Relaxed structures from a DFT study of one Ru atom on free-standing monolayer 1H-WS2 with O in place of one S of the upper face

They can include metastable forms and reference structures, such as a clean host or a free molecule. Learned potentials proposed many of the starting structures, and made any amorphous part.

A slab (ORuS53W27), relaxed in r2SCAN+rVV10:
82
Lattice="14.2655 8.2362 0 -14.2655 8.2362 0 0 0 17" pbc="T T F"
Ru -12.651 7.303 6.352
S -0.185 0.106 7.146
S -10.935 8.345 7.314
S 1.57 13.533 7.313
S 1.596 2.775 7.4
S -9.474 5.469 7.434
S -1.606 13.701 7.4
S -4.772 2.754 7.504
S -1.634 2.763 7.453
S 4.793 2.776 7.485
S -6.326 5.491 7.504
S -3.178 5.494 7.512
S -0.007 5.505 7.484
S 3.177 5.497 7.499
S 6.346 5.499 7.517
S 9.494 5.489 7.484
S -4.745 8.238 7.522
S -1.59 8.226 7.517
S 1.586 8.224 7.514
S 4.758 8.226 7.522
S 7.917 8.241 7.512
S -7.884 8.254 7.49
S 11.055 8.269 7.452
S -0.008 10.932 7.486
S 3.174 10.936 7.49
S -6.329 10.986 7.514
S -3.173 10.971 7.499
S 6.346 10.968 7.504
W -12.735 9.106 8.833
W 0.012 14.711 8.833
W -11.12 6.419 8.894
W -1.557 0.899 8.964
W -0.009 3.639 9
W 3.168 3.642 9.028
W -7.928 6.415 9.038
W 11.108 6.423 9
W -9.486 9.176 9.04
W -1.571 11.907 9.028
W 1.575 11.862 9.041
W 4.746 11.894 9.038
W -6.347 3.664 9.071
W -3.177 3.654 9.062
W 6.351 3.669 9.076
W -4.754 6.406 9.082
W -1.586 6.393 9.073
W 1.583 6.388 9.065
W 4.756 6.397 9.082
W 7.935 6.412 9.073
W -0.003 9.137 9.076
W 3.17 9.139 9.079
W 6.34 9.15 9.082
W -6.33 9.157 9.079
W -3.163 9.154 9.082
W 9.512 9.159 9.061
W -4.742 11.906 9.065
O -14.246 8.224 9.928
S 1.547 2.62 10.507
S -9.583 5.532 10.54
S -11.191 8.229 10.463
S -1.496 13.822 10.507
S 1.542 13.813 10.463
S -4.754 2.744 10.633
S -1.55 2.685 10.577
S 4.738 2.744 10.617
S 0.003 5.437 10.61
S 3.157 5.449 10.623
S -6.365 5.499 10.628
S -3.167 5.473 10.64
S 6.352 5.494 10.644
S -7.941 8.231 10.62
S -4.75 8.24 10.648
S -1.582 8.224 10.644
S 1.582 8.217 10.64
S 4.755 8.229 10.648
S 7.942 8.241 10.64
S 11.165 8.236 10.576
S -6.325 10.992 10.64
S -3.141 11.013 10.623
S -0.008 10.996 10.617
S 3.166 10.996 10.62
S 6.32 10.998 10.628
S -4.708 13.751 10.609

A slab (ORuS53W27), relaxed in r2SCAN+rVV10:
82
Lattice="14.2655 8.2362 0 -14.2655 8.2362 0 0 0 17" pbc="T T F"
S 1.596 2.724 6.446
S -11.091 8.231 6.433
S 14.244 8.232 6.35
S -1.575 13.703 6.446
S 1.577 13.701 6.433
S -1.597 2.7 6.489
S -6.337 5.472 6.481
S -3.169 5.461 6.487
S -0.002 5.473 6.47
S 3.174 5.467 6.477
S 6.345 5.478 6.481
S -7.924 8.222 6.47
S -4.752 8.218 6.481
S -1.586 8.213 6.482
S 1.587 8.218 6.476
S 4.758 8.217 6.481
S 7.937 8.225 6.487
S 11.114 8.243 6.489
S -9.506 10.969 6.471
S -6.338 10.964 6.476
S -3.162 10.965 6.477
S -0.002 10.959 6.471
S 3.169 10.962 6.47
S 6.344 10.963 6.481
S 9.504 10.968 6.483
S -4.755 13.713 6.47
S 4.762 13.706 6.458
W 0.013 3.631 8.025
W 3.166 3.628 8.035
W -7.931 6.392 8.033
W -4.754 6.389 8.045
W -1.582 6.381 8.045
W 1.587 6.384 8.036
W 4.756 6.385 8.044
W 7.934 6.391 8.045
W -12.713 9.105 7.962
W -9.521 9.134 8.025
W -6.342 9.134 8.04
W -3.167 9.136 8.044
W 0.001 9.133 8.04
W 3.169 9.136 8.04
W 6.341 9.134 8.045
W 12.74 9.1 8.025
W -7.923 11.88 8.04
W -4.749 11.881 8.036
W -1.574 11.891 8.035
W 1.58 11.89 8.025
W 4.75 11.883 8.033
W -3.153 14.62 8.025
W 3.159 14.632 7.999
W 0.009 14.668 7.962
W -3.186 3.626 8.052
W 9.518 9.157 8.052
W 7.923 11.881 8.051
O 0.059 16.421 9.08
S 1.562 2.66 9.576
S -6.349 5.481 9.606
S -3.171 5.468 9.609
S 0.011 5.463 9.597
S 3.166 5.459 9.601
S 6.344 5.473 9.605
S -11.148 8.217 9.563
S -7.94 8.221 9.596
S -4.756 8.222 9.606
S -1.582 8.217 9.606
S 1.587 8.216 9.602
S 4.752 8.219 9.606
S 7.93 8.223 9.609
S -9.515 10.955 9.597
S -6.337 10.965 9.601
S -3.159 10.976 9.601
S 0.006 10.974 9.597
S 3.161 10.977 9.596
S 6.329 10.969 9.606
S 9.507 10.967 9.627
S -4.74 13.706 9.597
S 4.734 13.722 9.583
S -1.538 13.764 9.576
S 1.561 13.757 9.563
S -1.547 2.778 9.661
S 11.069 8.16 9.663
Ru 12.916 8.997 10.65

A slab (ORuS53W27, net moment 4 μB), relaxed in r2SCAN+rVV10:
82
Lattice="14.2655 8.2362 0 -14.2655 8.2362 0 0 0 17" pbc="T T F"
S 1.673 2.92 5.888
S -0.14 16.318 7.714
S -1.522 2.662 7.818
S 4.745 2.77 7.787
S 0.068 5.423 7.843
S -7.935 8.222 7.838
S 11.032 8.191 7.831
S -1.651 13.625 7.827
S -4.798 13.689 7.849
W 2.172 2.292 7.868
S -3.148 5.434 7.851
S -6.354 5.472 7.859
S 6.326 5.523 7.894
S 3.222 5.561 7.899
S -4.758 8.193 7.852
S -1.571 8.178 7.862
S 1.595 8.219 7.896
S 7.9 8.232 7.877
S -11.147 8.311 7.857
S 4.753 8.259 7.904
S -3.185 10.918 7.857
S -0.011 10.936 7.87
S -6.35 10.96 7.856
S 3.149 10.971 7.885
S 6.329 10.981 7.877
S 9.515 10.956 7.852
S 1.525 13.689 7.861
S 4.713 13.726 7.857
W -3.13 3.591 9.4
W 0.087 3.571 9.352
W 6.343 3.664 9.428
W -1.554 6.334 9.412
W -7.957 6.403 9.412
W -4.747 6.364 9.412
W 7.924 6.399 9.441
Ru -12.981 8.733 9.402
W 12.675 9.014 9.356
W -6.35 9.12 9.412
W -3.174 9.092 9.42
W -0.009 9.117 9.439
W 9.499 9.133 9.422
W -9.48 9.206 9.399
W -1.613 11.836 9.426
W -4.762 11.859 9.416
W 1.55 11.881 9.438
W 4.734 11.903 9.435
W 7.931 11.884 9.424
W -3.208 14.586 9.4
W -0.131 14.599 9.383
W 3.117 14.644 9.413
W 3.343 3.81 9.504
W 1.605 6.383 9.453
W 4.766 6.459 9.495
W 3.166 9.159 9.465
W 6.337 9.166 9.456
O -0.259 16.272 10.547
S 1.672 2.522 10.716
S -1.492 2.622 10.919
S -11.188 8.246 10.922
S -4.725 2.727 10.978
S -3.145 5.421 10.962
S 0.029 5.373 10.962
S -6.351 5.484 10.973
S 6.362 5.485 11.015
S -7.953 8.228 10.977
S -4.764 8.189 10.977
S -1.587 8.163 10.984
S 1.568 8.222 11.012
S 7.933 8.233 11.006
S 11.1 8.189 10.96
S 4.763 8.287 11.046
S -3.191 10.921 10.986
S -0.024 10.949 11.002
S -9.441 10.972 11.029
S -6.338 10.956 10.978
S 3.149 11.002 11.011
S 6.341 11.008 11.002
S -4.763 13.688 10.987
S -1.641 13.676 10.985
S 4.706 13.747 10.979
S 1.511 13.753 10.973
S 3.169 5.583 11.112

A slab (ORuS53W27, net moment 2 μB), relaxed in r2SCAN+rVV10:
82
Lattice="14.2655 8.2362 0 -14.2655 8.2362 0 0 0 17" pbc="T T F"
S -0.342 16.264 6.455
S 10.954 8.196 6.765
S -1.682 13.608 6.765
S -1.532 2.756 6.873
S -6.337 5.476 6.901
S -3.161 5.455 6.883
S -4.766 8.206 6.91
S -1.585 8.22 6.872
S 1.583 8.23 6.901
S 4.733 8.226 6.91
S 7.865 8.19 6.868
S -3.231 10.936 6.868
S -0.004 10.973 6.855
S 3.154 10.991 6.883
S 6.336 10.974 6.872
S 9.51 10.966 6.855
S -4.856 13.658 6.856
S 1.63 13.751 6.873
S 6.28 5.414 6.978
S -9.515 5.511 6.96
S 0.025 5.46 6.96
S 3.167 5.487 6.977
S -7.921 8.219 6.977
S -6.428 10.951 6.978
S 1.641 2.769 7.124
S -11.037 8.257 7.123
S -9.588 10.926 7.189
Ru -13.072 8.913 8.098
W 12.618 9.025 8.248
W -0.131 14.635 8.248
W -3.233 14.595 8.346
W -3.155 3.605 8.43
W -3.166 9.129 8.444
W 6.332 9.15 8.444
W 9.47 9.12 8.4
W -0.011 9.163 8.437
W -1.623 11.861 8.4
W 1.554 11.921 8.43
W 7.94 11.865 8.437
W -7.871 6.372 8.52
W -4.733 6.362 8.461
W -1.599 6.406 8.451
W 4.748 6.44 8.524
W 7.893 6.381 8.466
W 1.592 6.454 8.52
W -6.305 9.112 8.524
W 3.152 9.176 8.461
W -4.783 11.865 8.466
W 4.757 11.868 8.451
W 0.011 3.663 8.569
W -11.078 6.398 8.569
W -7.946 11.874 8.61
W 3.14 3.858 8.742
W -9.346 9.011 8.742
O -0.236 16.325 9.316
W -11.792 9.653 9.742
S 11.095 8.183 9.903
S -1.622 13.737 9.903
S -1.583 2.564 9.958
S -6.282 5.415 10.039
S -3.151 5.426 10.01
S -0.06 5.575 10.048
S -4.684 8.186 10.037
S -1.584 8.244 10.008
S 7.922 8.229 10.003
S 1.558 8.308 10.039
S 4.756 8.307 10.037
S 9.525 10.928 9.986
S -3.168 10.966 10.003
S -0.03 11.005 9.985
S 3.133 11.014 10.01
S 6.357 10.963 10.008
S 4.807 13.616 10.048
S -4.75 13.719 9.992
S 1.439 13.803 9.958
S 6.348 5.524 10.099
S -6.298 10.955 10.099
S 3.188 5.724 10.184
S -7.705 8.119 10.183
S -9.521 10.964 10.251
S 1.503 3.313 10.544
S -10.635 7.865 10.545
